Relaxed structures from a DFT study of one Kr atom in phosphosilicate glass with one P to eight Si (modelled as Si32P4O74)

They can include metastable forms, forms that only their symmetry keeps from distorting, and reference structures, such as a clean host or a free molecule. Many lattices were held, and may come from another functional. Learned potentials proposed many of the starting structures, and made any amorphous part.

A cell of the film with one added Kr (1 Kr, 74 O, 4 P and 32 Si atoms), relaxed in r2SCAN+rVV10:
111
Lattice="11.5615 0.1275 0.0346 0.1273 11.7925 -0.2104 0.0342 -0.2102 11.7808" pbc="T T T"
O 5.016 10.493 0.209
O 9.399 8.411 0.318
O 9.932 3.747 0.381
O 1.639 10.867 0.893
Kr 7.293 1.075 1.073
O 3.675 3.721 1.326
O 11.078 6.697 1.331
O 1.552 5.259 1.564
O 5.71 8.239 1.622
Si 4.988 9.696 1.59
Si 9.783 7.665 1.69
Si 9.833 3.56 1.981
O 3.92 6.346 2.067
O 3.474 9.409 2.071
Si 3.064 4.982 2.165
O 8.636 6.687 2.224
Si 2.145 10.292 2.306
O 8.366 4.079 2.411
P 0.284 5.717 2.372
O 10.079 2.065 2.499
O 11.005 4.521 2.575
Si 5.274 7.023 2.631
O 5.711 10.764 2.592
O 6.319 5.794 2.716
O 10.515 11.257 2.786
O 10.124 8.661 2.877
Si 7.877 5.51 3.009
O 0.972 9.421 2.954
O 2.579 11.504 3.278
Si 11.006 9.853 3.449
Si 10.373 0.943 3.633
O 0.527 6.384 3.64
O 7.954 10.122 3.623
O 2.905 4.656 3.722
P 6.675 10.793 3.809
O 5.15 7.715 4.1
O 0.287 1.069 4.196
O 2.694 2.184 4.222
O 6.64 0.537 4.338
Si 1.868 0.829 4.474
O 8.169 5.427 4.596
O 9.236 1.028 4.794
Si 2.373 3.639 4.841
O 5.802 10.192 4.964
O 10.986 10 5.063
O 7.473 2.937 5.198
O 0.808 3.712 5.224
Si 7.729 1.349 5.258
Si 5.559 8.619 5.374
Si 8.33 4.243 5.7
O 9.876 3.818 5.827
O 1.816 9.098 5.788
O 2.076 0.444 6.03
O 6.891 8.052 6.078
O 3.188 3.942 6.202
O 2.847 6.593 6.183
Si 0.367 9.627 6.32
Si 11.324 3.45 6.438
O 4.354 8.701 6.428
Si 2.843 8.161 6.607
O 7.345 0.79 6.764
O 11.548 1.916 6.913
Si 3.535 5.33 6.936
O 5.146 5.456 6.922
O 7.697 4.798 7.073
O 0.461 10.982 7.223
Si 1.052 0.642 7.28
O 11.362 8.588 7.293
O 9.065 7.502 7.464
Si 7.532 7.966 7.558
O 0.083 4.22 7.698
Si 6.429 5.362 7.892
O 8.926 2.308 7.962
P 7.885 1.306 8.147
O 2.421 8.292 8.15
Si 10.388 7.855 8.315
O 7.462 9.385 8.291
O 3.009 5.311 8.448
O 6.74 6.855 8.433
O 1.909 1.081 8.59
O 8.225 -0.006 8.899
O 6.637 1.858 8.945
O 11.006 6.522 8.943
O 6.123 4.429 9.168
Si 11.323 4.971 9.164
Si 7.538 10.549 9.383
O 10.098 8.809 9.572
Si 2.625 8.468 9.725
O 6.029 10.977 9.697
O 10.047 4.237 9.861
O 4.118 9.066 9.933
Si 6.517 3.117 9.999
Si 2.504 5.472 9.961
O 1.051 4.761 10.1
Si 2.26 0.882 10.16
O 3.601 11.629 10.153
O 1.509 9.453 10.334
O 2.462 7.02 10.415
Si 4.689 10.492 10.435
O 9.89 1.706 10.456
P 9.5 3.072 10.747
O 0.934 0.264 10.843
O 7.942 3.352 10.758
O 8.295 10.149 10.75
O 2.75 2.242 10.896
O 3.57 4.742 10.904
Si 9.697 9.378 11.019
O 5.348 2.809 11.068
Si 0.86 10.595 11.286
Si 3.843 3.273 11.5
O 10.867 10.356 11.55

A cell of the film with one added Kr (1 Kr, 74 O, 4 P and 32 Si atoms), relaxed in r2SCAN+rVV10:
111
Lattice="11.5615 0.1275 0.0346 0.1273 11.7925 -0.2104 0.0342 -0.2102 11.7808" pbc="T T T"
O 4.901 10.41 0.2
O 9.901 3.693 0.325
O 9.436 8.46 0.397
O 1.729 10.775 0.894
O 3.72 3.743 1.308
O 11.083 6.685 1.34
O 1.573 5.256 1.546
Si 5.005 9.693 1.614
Si 9.811 7.668 1.744
O 5.738 8.249 1.694
Si 9.82 3.525 1.925
O 3.933 6.36 2.069
Si 3.087 4.989 2.151
O 3.537 9.412 2.223
O 8.66 6.698 2.276
O 10.026 2.023 2.447
O 8.373 4.081 2.372
P 0.289 5.67 2.353
Si 2.178 10.27 2.351
O 11.027 4.458 2.496
O 5.835 10.81 2.469
O 6.328 5.779 2.718
Si 5.287 7.012 2.667
O 10.543 11.242 2.78
O 10.16 8.637 2.95
Si 7.887 5.497 3.004
O 0.994 9.408 2.991
O 2.558 11.521 3.288
Si 11.03 9.855 3.481
Si 10.367 0.936 3.606
O 0.51 6.299 3.645
O 2.925 4.657 3.707
O 7.979 10.127 3.688
P 6.695 10.809 3.764
O 0.271 1.105 4.173
O 2.691 2.19 4.2
O 5.172 7.655 4.155
O 6.647 0.551 4.291
Si 1.847 0.85 4.472
O 8.172 5.396 4.588
O 9.239 1.019 4.772
Si 2.365 3.643 4.815
O 5.724 10.204 4.84
O 10.991 10.047 5.089
Si 7.734 1.328 5.239
O 7.465 2.914 5.211
O 0.798 3.709 5.184
Si 5.549 8.655 5.365
Si 8.339 4.215 5.688
O 9.88 3.786 5.798
O 1.788 9.093 5.8
O 2.054 0.472 6.031
O 2.878 6.596 6.138
O 6.902 8.194 6.106
O 3.148 3.932 6.195
Si 11.331 3.463 6.414
O 4.336 8.742 6.413
Si 0.356 9.648 6.351
Si 2.84 8.157 6.586
O 7.353 0.712 6.724
O 5.166 5.379 6.814
O 11.547 1.942 6.93
Si 3.552 5.322 6.889
O 7.738 4.792 7.062
Si 1.048 0.666 7.296
O 11.315 8.629 7.324
O 0.472 11.001 7.254
O 9.03 7.51 7.523
O 0.08 4.275 7.648
Si 7.495 7.977 7.591
Si 6.421 5.312 7.822
O 8.878 2.272 7.933
P 7.859 1.245 8.111
O 2.402 8.242 8.127
O 6.654 6.821 8.346
O 3.076 5.343 8.418
Si 10.362 7.875 8.354
O 7.421 9.323 8.451
O 1.9 1.105 8.608
O 8.227 -0.048 8.885
O 6.588 1.776 8.884
O 11.009 6.544 8.96
O 6.117 4.343 9.075
Si 11.338 4.99 9.135
Si 7.56 10.549 9.464
O 10.078 8.811 9.627
Si 2.658 8.457 9.688
O 10.064 4.237 9.824
O 4.152 9.077 9.823
O 6.067 11.011 9.8
Si 6.52 3.047 9.931
Si 2.548 5.475 9.927
O 1.089 4.769 10.043
O 3.622 11.631 10.111
Si 2.28 0.887 10.168
O 1.552 9.448 10.307
O 10.032 1.695 10.354
O 2.522 7.018 10.406
Si 4.686 10.482 10.42
P 9.544 3.024 10.666
O 7.973 3.209 10.654
O 8.349 10.225 10.834
O 0.988 0.254 10.896
O 2.779 2.241 10.905
O 3.609 4.73 10.865
O 5.383 2.786 11.048
Si 9.731 9.406 11.079
Kr 7.087 6.307 11.303
Si 0.928 10.569 11.3
Si 3.884 3.272 11.484
O 10.935 10.351 11.579

A cell of the film with one added Kr (1 Kr, 74 O, 4 P and 32 Si atoms), relaxed in r2SCAN+rVV10:
111
Lattice="11.5615 0.1275 0.0346 0.1273 11.7925 -0.2104 0.0342 -0.2102 11.7808" pbc="T T T"
O 10.918 10.472 -0.15
O 9.937 3.752 0.341
O 9.403 8.346 0.267
O 4.848 10.468 0.252
O 1.797 10.629 0.875
O 3.678 3.709 1.286
O 11.045 6.601 1.299
O 1.544 5.219 1.54
O 5.714 8.205 1.595
Si 5.056 9.693 1.626
Si 9.791 7.62 1.653
Si 9.825 3.51 1.927
O 3.899 6.33 2.046
Si 3.057 4.954 2.14
O 8.629 6.687 2.237
P 0.265 5.642 2.346
O 9.998 1.978 2.362
O 8.377 4.05 2.38
O 3.632 9.465 2.356
Si 2.215 10.243 2.378
O 6.036 10.743 2.416
O 11.023 4.421 2.555
O 6.314 5.718 2.58
Si 5.285 6.966 2.58
O 10.183 8.653 2.788
O 10.635 11.24 2.777
Si 7.86 5.475 2.96
O 1.04 9.361 3.012
O 2.489 11.562 3.254
Si 11.055 9.812 3.437
Si 10.381 0.946 3.554
O 0.483 6.321 3.613
O 2.893 4.626 3.695
O 8.139 10.165 3.753
P 6.817 10.774 3.76
O 0.258 1.238 4.1
O 5.255 7.572 4.089
O 6.681 0.513 4.334
O 2.721 2.175 4.297
Si 1.794 0.875 4.464
O 8.091 5.405 4.557
O 9.265 1.045 4.726
O 5.812 10.108 4.755
Si 2.39 3.647 4.862
O 10.967 9.938 5.049
Si 7.776 1.336 5.242
O 7.474 2.917 5.231
O 0.833 3.727 5.275
Si 5.59 8.578 5.304
Si 8.304 4.257 5.689
O 9.864 3.872 5.803
O 1.813 9.144 5.796
O 1.876 0.42 6.008
O 2.857 6.604 6.137
O 6.898 8.122 6.118
O 3.247 3.969 6.187
O 4.352 8.717 6.307
Si 0.34 9.611 6.318
Si 11.295 3.484 6.444
Si 2.856 8.175 6.553
O 7.496 0.745 6.754
O 11.445 1.942 6.924
Si 3.535 5.361 6.936
O 5.14 5.509 7.001
O 7.687 4.841 7.058
Kr 4.552 0.139 7.239
O 0.323 10.967 7.229
Si 0.906 0.633 7.297
O 11.406 8.538 7.289
O 9.058 7.585 7.479
Si 7.524 8.033 7.602
O 11.608 4.382 7.741
Si 6.452 5.401 7.928
O 8.92 2.364 8.01
P 7.91 1.324 8.15
O 2.496 8.271 8.11
Si 10.391 7.887 8.327
O 2.931 5.319 8.416
O 7.438 9.435 8.375
O 6.761 6.894 8.467
O 1.756 1.035 8.626
O 6.609 1.877 8.862
O 8.229 0.048 8.971
O 10.958 6.549 8.985
O 6.206 4.457 9.212
Si 11.287 4.998 9.175
Si 7.565 10.595 9.474
O 10.126 8.884 9.558
Si 2.676 8.467 9.68
O 9.99 4.272 9.845
Si 2.482 5.478 9.946
O 4.164 9.082 9.885
O 6.075 11.021 9.868
Si 6.531 3.087 9.979
O 1.018 4.791 10.111
O 3.596 11.635 10.108
Si 2.22 0.86 10.173
O 1.54 9.458 10.243
O 10.062 1.731 10.399
O 2.497 7.03 10.396
Si 4.673 10.506 10.46
P 9.54 3.047 10.707
O 7.962 3.183 10.759
O 8.37 10.206 10.819
O 2.734 2.24 10.855
O 3.565 4.726 10.855
O 0.976 0.226 10.985
O 5.343 2.782 11.03
Si 9.743 9.369 11.041
Si 0.938 10.509 11.321
Si 3.839 3.259 11.458

A cell of the film with one added Kr (1 Kr, 74 O, 4 P and 32 Si atoms), relaxed in r2SCAN+rVV10:
111
Lattice="11.5615 0.1275 0.0346 0.1273 11.7925 -0.2104 0.0342 -0.2102 11.7808" pbc="T T T"
O 4.987 10.501 0.192
O 9.373 8.436 0.307
O 10.004 3.535 0.428
O 1.727 10.723 0.81
O 3.651 3.833 1.223
O 10.971 6.664 1.339
Kr 1.143 2.063 1.454
O 1.474 5.29 1.552
O 5.697 8.235 1.597
Si 5.026 9.717 1.58
Si 9.724 7.694 1.691
Si 9.762 3.538 2.019
Si 3 5.024 2.126
O 3.844 6.402 2.079
O 8.531 6.783 2.245
O 3.549 9.468 2.18
O 8.296 4.155 2.276
Si 2.159 10.278 2.292
P 0.204 5.713 2.381
O 5.862 10.783 2.492
O 10.925 4.518 2.617
Si 5.23 7.039 2.619
O 9.852 2.078 2.674
O 6.246 5.785 2.701
O 10.565 11.284 2.843
O 10.129 8.69 2.854
O 0.989 9.397 2.933
Si 7.816 5.54 2.97
O 2.47 11.554 3.22
Si 11.034 9.847 3.457
O 0.459 6.392 3.641
Si 10.32 0.945 3.739
O 2.833 4.624 3.66
O 8.043 10.164 3.657
P 6.747 10.817 3.765
O 5.169 7.725 4.094
O 6.667 0.562 4.295
O 0.23 1.157 4.266
O 2.686 2.172 4.272
Si 1.812 0.844 4.48
O 8.159 5.4 4.543
O 9.227 0.945 4.941
Si 2.393 3.645 4.85
O 5.828 10.208 4.878
O 11.031 9.949 5.075
O 7.484 2.934 5.191
Si 7.709 1.345 5.287
Si 5.607 8.649 5.342
O 0.863 3.744 5.353
Si 8.335 4.248 5.679
O 9.884 3.811 5.79
O 1.874 9.095 5.79
O 2.031 0.385 6.01
O 6.942 8.08 6.044
O 3.339 3.969 6.113
O 3.001 6.609 6.11
Si 0.418 9.594 6.332
O 4.422 8.764 6.415
Si 11.3 3.43 6.476
Si 2.932 8.164 6.575
O 7.246 0.8 6.776
O 11.518 1.886 6.928
Si 3.556 5.327 6.941
O 7.701 4.846 7.035
O 5.137 5.427 7.211
O 0.463 10.947 7.246
Si 1.031 0.615 7.274
O 11.456 8.546 7.319
O 9.145 7.498 7.402
Si 7.622 8 7.508
O 11.497 4.282 7.818
O 8.817 2.374 7.937
Si 6.534 5.397 7.999
P 7.795 1.352 8.136
O 2.519 8.22 8.121
O 7.614 9.441 8.208
O 2.742 5.272 8.319
Si 10.435 7.838 8.312
O 6.843 6.925 8.437
O 1.937 1.082 8.537
O 8.192 0.086 8.932
O 6.54 1.901 8.924
O 11.028 6.514 8.985
Si 11.258 4.952 9.236
O 6.44 4.508 9.342
Si 7.585 10.559 9.351
O 10.098 8.797 9.555
Si 2.651 8.379 9.7
O 6.049 10.861 9.655
Si 2.437 5.399 9.888
O 9.951 4.328 9.999
O 4.139 8.956 9.98
O 3.639 11.532 10.015
Si 2.328 0.822 10.082
Si 6.61 3.09 10.066
O 1.001 4.686 10.153
O 10.227 1.773 10.255
O 1.505 9.36 10.251
O 2.443 6.934 10.382
Si 4.705 10.409 10.4
P 9.613 2.99 10.749
O 3.618 4.669 10.682
O 8.345 10.202 10.728
O 1.02 0.17 10.769
O 2.882 2.163 10.812
O 8.038 3.007 10.842
Si 9.719 9.382 11.001
O 5.43 2.835 11.13
Si 0.917 10.513 11.221
Si 3.89 3.272 11.427
O 10.917 10.329 11.527

A cell of the film with one added Kr (1 Kr, 74 O, 4 P and 32 Si atoms), relaxed in r2SCAN+rVV10:
111
Lattice="11.5615 0.1275 0.0346 0.1273 11.7925 -0.2104 0.0342 -0.2102 11.7808" pbc="T T T"
O 5.067 10.438 0.174
O 9.889 3.425 0.346
O 9.395 8.417 0.363
O 1.697 10.714 0.779
O 3.7 3.736 1.245
O 11.034 6.627 1.325
Kr 1.184 2.031 1.446
O 1.536 5.232 1.536
O 5.746 8.194 1.61
Si 5.065 9.666 1.569
Si 9.76 7.619 1.706
Si 9.784 3.478 1.982
O 3.904 6.338 2.041
Si 3.06 4.964 2.115
O 3.559 9.421 2.096
Si 2.186 10.252 2.244
O 8.34 4.08 2.348
P 0.254 5.651 2.351
O 8.617 6.733 2.379
O 10.974 4.449 2.527
O 5.862 10.743 2.507
O 9.928 2.01 2.603
Si 5.277 6.981 2.607
O 6.295 5.734 2.697
O 10.583 11.225 2.788
O 10.198 8.623 2.857
O 1.036 9.384 2.933
Si 7.855 5.481 3.011
O 2.548 11.524 3.165
Si 11.068 9.807 3.435
O 0.498 6.291 3.633
Si 10.371 0.885 3.685
O 2.912 4.59 3.661
O 8.036 10.074 3.663
P 6.751 10.747 3.781
O 5.169 7.657 4.085
O 0.281 1.065 4.23
O 6.7 0.483 4.342
O 2.721 2.134 4.252
Si 1.87 0.788 4.442
O 8.13 5.324 4.599
Si 2.401 3.606 4.818
O 9.283 0.905 4.888
O 5.812 10.144 4.88
O 11.032 9.947 5.051
O 0.842 3.698 5.224
Si 7.774 1.257 5.305
O 7.507 2.84 5.255
Si 5.592 8.582 5.337
Si 8.348 4.168 5.713
O 9.9 3.745 5.813
O 1.842 9.048 5.776
O 2.094 0.32 5.972
O 6.932 8.043 6.048
O 2.925 6.557 6.101
O 3.252 3.914 6.153
Si 0.397 9.575 6.317
Si 11.356 3.41 6.426
O 4.394 8.685 6.398
Si 2.893 8.113 6.559
O 7.417 0.685 6.809
O 0.059 1.754 6.868
Si 3.585 5.3 6.89
O 5.195 5.414 6.926
O 7.744 4.734 7.1
Si 1.099 0.576 7.233
O 0.48 10.937 7.216
O 11.392 8.559 7.317
O 9.105 7.452 7.437
Si 7.581 7.948 7.524
O 0.069 4.186 7.69
Si 6.478 5.342 7.896
O 9.023 2.205 8.042
O 2.477 8.19 8.104
P 7.926 1.26 8.179
O 7.548 9.378 8.248
Si 10.406 7.813 8.321
O 2.996 5.293 8.378
O 6.776 6.848 8.401
O 1.997 1.008 8.515
O 6.628 1.852 8.858
O 8.248 0 9.026
O 11.042 6.489 8.956
O 6.175 4.432 9.194
Si 11.347 4.934 9.161
Si 7.554 10.497 9.39
O 10.068 8.749 9.579
O 6.027 10.897 9.639
Si 2.635 8.396 9.675
O 10.122 4.12 9.864
Si 2.529 5.426 9.905
O 4.115 9 9.925
Si 6.527 3.071 9.957
Si 2.31 0.821 10.089
O 1.089 4.7 10.075
O 1.48 9.379 10.21
O 3.621 11.56 10.152
O 2.469 6.962 10.39
Si 4.706 10.419 10.413
O 0.955 0.19 10.732
O 7.992 3.117 10.663
O 2.817 2.204 10.772
O 3.634 4.698 10.802
O 8.28 10.104 10.774
O 5.385 2.742 11.044
Si 9.688 9.331 11.028
P 9.149 4.091 11.073
Si 0.879 10.516 11.192
Si 3.882 3.241 11.428
O 8.69 5.401 11.523
O 10.876 10.339 11.484
